Relaxed structures from a DFT study of anatase TiO2 with 1 Si for Ti in 8 formula units; (101) film at -2% biaxial strain

They can include metastable forms, forms that only their symmetry keeps from distorting, and reference structures, such as a clean host or a free molecule. Many lattices were held, and may come from another functional. Learned potentials proposed many of the starting structures, and made any amorphous part.

A crystal, started in the anatase structure (Ti7SiO16), relaxed in PBEsol while clamped as a (101) film:
{"group": "Cm", "cell": {"a": 7.533, "b": 7.308, "c": 9.417, "beta": 92.49}, "sites": [["O", "2a", 0.0083, 0.5, 0.2962], ["O", "2a", 0.0141, 0, 0.6874], ["O", "2a", 0.0144, 0.5, 0.7028], ["O", "2a", 0.2228, 0, 0.95], ["O", "2a", 0.2305, 0.5, 0.9544], ["O", "2a", 0.2463, 0, 0.5317], ["O", "2a", 0.2645, 0.5, 0.5325], ["O", "2a", 0.4984, 0.5, 0.3102], ["O", "4b", 0.0029, 0.2401, 0.4682], ["O", "4b", 0.2507, 0.2447, 0.2102], ["O", "4b", 0.2787, 0.2505, 0.7914], ["O", "4b", 0.492, 0.2509, 0.0456], ["Si", "2a", 0.0029, 0, 0.5001], ["Ti", "2a", 0.0023, 0.5, 0.502], ["Ti", "2a", 0.2637, 0, 0.7402], ["Ti", "2a", 0.2686, 0.5, 0.7396], ["Ti", "4b", 0.0044, 0.2487, 0.2529], ["Ti", "4b", 0.2405, 0.25, 0.0017]]}

A crystal, started in the anatase structure (Ti7SiO16), relaxed in r2SCAN+rVV10 while clamped as a (101) film:
{"group": "Cm", "cell": {"a": 7.538, "b": 7.313, "c": 9.381, "beta": 92.46}, "sites": [["O", "2a", 0.0098, 0.5, 0.2958], ["O", "2a", 0.0134, 0, 0.6873], ["O", "2a", 0.0135, 0.5, 0.7034], ["O", "2a", 0.2253, 0, 0.9509], ["O", "2a", 0.2342, 0.5, 0.9555], ["O", "2a", 0.2453, 0, 0.5303], ["O", "2a", 0.2645, 0.5, 0.5316], ["O", "2a", 0.4973, 0.5, 0.3102], ["O", "4b", 0.0027, 0.2395, 0.4692], ["O", "4b", 0.2514, 0.2434, 0.2112], ["O", "4b", 0.2757, 0.2505, 0.7901], ["O", "4b", 0.4929, 0.2502, 0.0452], ["Si", "2a", 0.0018, 0, 0.4999], ["Ti", "2a", 0.001, 0.5, 0.5019], ["Ti", "2a", 0.2625, 0, 0.7399], ["Ti", "2a", 0.2682, 0.5, 0.739], ["Ti", "4b", 0.0052, 0.2485, 0.2534], ["Ti", "4b", 0.2413, 0.25, 0.0018]]}

A crystal, started in the anatase structure (Ti7SiO16), relaxed in LDA while clamped as a (101) film:
{"group": "Cm", "cell": {"a": 7.47, "b": 7.253, "c": 9.346, "beta": 92.62}, "sites": [["O", "2a", 0.0094, 0.5, 0.2962], ["O", "2a", 0.0147, 0, 0.6877], ["O", "2a", 0.0155, 0.5, 0.7033], ["O", "2a", 0.2182, 0, 0.9491], ["O", "2a", 0.2291, 0.5, 0.9541], ["O", "2a", 0.2465, 0, 0.5315], ["O", "2a", 0.2647, 0.5, 0.5323], ["O", "2a", 0.4972, 0.5, 0.3098], ["O", "4b", 0.0031, 0.2401, 0.4684], ["O", "4b", 0.2504, 0.2434, 0.2102], ["O", "4b", 0.2816, 0.2503, 0.792], ["O", "4b", 0.4912, 0.2494, 0.0454], ["Si", "2a", 0.0029, 0, 0.5001], ["Ti", "2a", 0.0031, 0.5, 0.502], ["Ti", "2a", 0.2646, 0, 0.7404], ["Ti", "2a", 0.2696, 0.5, 0.7405], ["Ti", "4b", 0.0041, 0.2488, 0.2529], ["Ti", "4b", 0.2394, 0.2496, 0.0013]]}
